Relaxed surfaces of TiPt2Li (Fm-3m)

Miller indices refer to the conventional cell with roughly a = 6.1 Å. A slab's termination, or an adsorbate's site, needn't be the most stable one. Unless it was free, the lattice is the bulk crystal's, which may come from another functional.

A (110) slab (7 Li, 14 Pt and 7 Ti atoms), relaxed in PBEsol:
28
Lattice="4.3001 0 0 0 6.0812 0 0 0 27.6003" pbc="T T F"
Li 0 3.041 6.807
Ti 0 0 7.467
Pt 2.15 1.471 7.475
Pt 2.15 4.61 7.475
Li 2.15 0 9.538
Pt 0 1.557 9.527
Ti 2.15 3.041 9.471
Pt 0 4.524 9.527
Ti 0 0 11.643
Pt 2.15 1.524 11.673
Li 0 3.041 11.673
Pt 2.15 4.557 11.673
Li 2.15 0 13.8
Pt 0 1.517 13.8
Ti 2.15 3.041 13.8
Pt 0 4.564 13.8
Pt 2.15 1.524 15.927
Li 0 3.041 15.927
Pt 2.15 4.557 15.927
Ti 0 0 15.957
Li 2.15 0 18.062
Pt 0 1.557 18.073
Ti 2.15 3.041 18.13
Pt 0 4.524 18.073
Ti 0 0 20.133
Pt 2.15 1.471 20.126
Pt 2.15 4.61 20.126
Li 0 3.041 20.793

A (111) slab (8 Li, 16 Pt and 8 Ti atoms), relaxed in PBEsol:
32
Lattice="4.3001 0 0 0 7.448 0 0 0 28.744" pbc="T T F"
Li 0 2.492 7.184
Pt 2.15 1.297 8.458
Pt 0 4.918 8.509
Ti 0 0.003 9.027
Ti 2.15 3.732 9.131
Pt 2.15 6.246 9.946
Pt 0 2.452 10.019
Li 2.15 1.25 10.907
Li 0 4.964 10.922
Pt 0 0.001 11.72
Pt 2.15 3.732 11.78
Ti 0 2.481 12.62
Ti 2.15 6.216 12.583
Pt 2.15 1.245 13.497
Pt 0 4.966 13.514
Li 0 7.446 14.349
Li 2.15 3.726 14.395
Pt 0 2.479 15.247
Pt 2.15 6.206 15.23
Ti 2.15 1.243 16.124
Ti 0 4.956 16.161
Pt 2.15 3.723 17.024
Pt 0 7.44 16.964
Li 0 2.474 17.837
Li 2.15 6.208 17.822
Pt 2.15 1.272 18.725
Pt 0 4.926 18.798
Ti 0 7.44 19.613
Ti 2.15 3.721 19.717
Pt 2.15 6.254 20.235
Pt 0 2.427 20.286
Li 2.15 1.232 21.56

A (331) slab (16 Li, 32 Pt and 16 Ti atoms), relaxed in PBEsol:
64
Lattice="4.3001 0 0 0 18.7437 0 0 0 25.8611" pbc="T T F"
Li 0 2.905 7.162
Pt 2.15 1.311 7.961
Pt 0 10.614 7.978
Li 2.15 6.167 8.124
Li 0 15.603 8.086
Ti 0 18.659 8.172
Ti 2.15 9.275 8.265
Pt 0 7.767 8.461
Pt 2.15 17.198 8.506
Pt 0 4.866 9.161
Pt 2.15 14.337 9.179
Ti 2.15 3.439 9.41
Ti 0 12.869 9.404
Pt 2.15 11.456 9.665
Pt 0 1.968 9.776
Li 2.15 0.427 10.219
Li 0 9.811 10.202
Pt 0 17.676 10.536
Pt 2.15 8.291 10.561
Ti 0 6.847 10.778
Ti 2.15 16.223 10.826
Pt 2.15 5.422 11.186
Pt 0 14.787 11.235
Li 0 3.934 11.535
Li 2.15 13.319 11.543
Pt 2.15 2.466 11.885
Pt 0 11.855 11.851
Ti 0 0.975 12.226
Ti 2.15 10.383 12.159
Pt 0 8.875 12.564
Pt 2.15 18.24 12.607
Li 2.15 7.395 12.936
Li 0 16.775 12.925
Pt 0 5.929 13.254
Pt 2.15 15.295 13.297
Ti 2.15 4.451 13.635
Ti 0 13.786 13.703
Pt 0 2.96 13.976
Pt 2.15 12.314 14.01
Li 2.15 1.492 14.326
Li 0 10.851 14.318
Pt 2.15 9.382 14.626
Pt 0 0.004 14.675
Ti 0 7.947 15.035
Ti 2.15 17.322 15.083
Pt 2.15 6.493 15.325
Pt 0 15.879 15.3
Li 0 4.999 15.642
Li 2.15 14.359 15.659
Pt 2.15 3.458 16.085
Pt 0 12.714 16.196
Ti 0 1.987 16.451
Ti 2.15 11.3 16.457
Pt 2.15 0.56 16.7
Pt 0 9.833 16.682
Pt 0 6.972 17.356
Pt 2.15 16.403 17.4
Ti 0 14.894 17.596
Ti 2.15 5.511 17.689
Li 0 18.002 17.737
Li 2.15 8.566 17.775
Pt 0 4.115 17.9
Pt 2.15 13.555 17.883
Li 2.15 2.521 18.699

A (221) slab (11 Li, 22 Pt and 11 Ti atoms), relaxed in PBEsol:
44
Lattice="4.3001 0 0 0 12.9003 0 0 0 25.8489" pbc="T T F"
Pt 2.15 1.117 7.666
Li 2.15 6.448 7.656
Ti 0 12.716 8.075
Li 0 9.641 8.253
Pt 2.15 11.237 8.443
Pt 0 4.947 8.573
Ti 2.15 3.525 8.785
Pt 0 2.118 9.284
Pt 2.15 8.524 9.464
Ti 0 7.133 9.864
Li 2.15 0.604 9.966
Pt 2.15 5.707 10.372
Pt 0 12.069 10.48
Li 0 4.273 10.92
Ti 2.15 10.666 10.875
Pt 2.15 2.864 11.347
Pt 0 9.291 11.439
Ti 0 1.432 11.86
Li 2.15 7.855 11.933
Pt 0 6.452 12.429
Pt 2.15 12.891 12.422
Ti 2.15 5.017 12.924
Li 0 11.467 12.924
Pt 0 3.582 13.42
Pt 2.15 10.043 13.427
Li 2.15 2.179 13.916
Ti 0 8.601 13.989
Pt 0 0.743 14.41
Pt 2.15 7.169 14.502
Li 0 5.76 14.929
Ti 2.15 12.268 14.974
Pt 0 10.865 15.369
Pt 2.15 4.326 15.477
Li 2.15 9.43 15.883
Ti 0 2.901 15.985
Pt 2.15 1.51 16.385
Pt 0 7.916 16.565
Ti 2.15 6.509 17.064
Pt 0 5.087 17.276
Pt 2.15 11.696 17.406
Li 0 0.392 17.596
Ti 0 10.218 17.774
Li 2.15 3.586 18.193
Pt 2.15 8.917 18.183
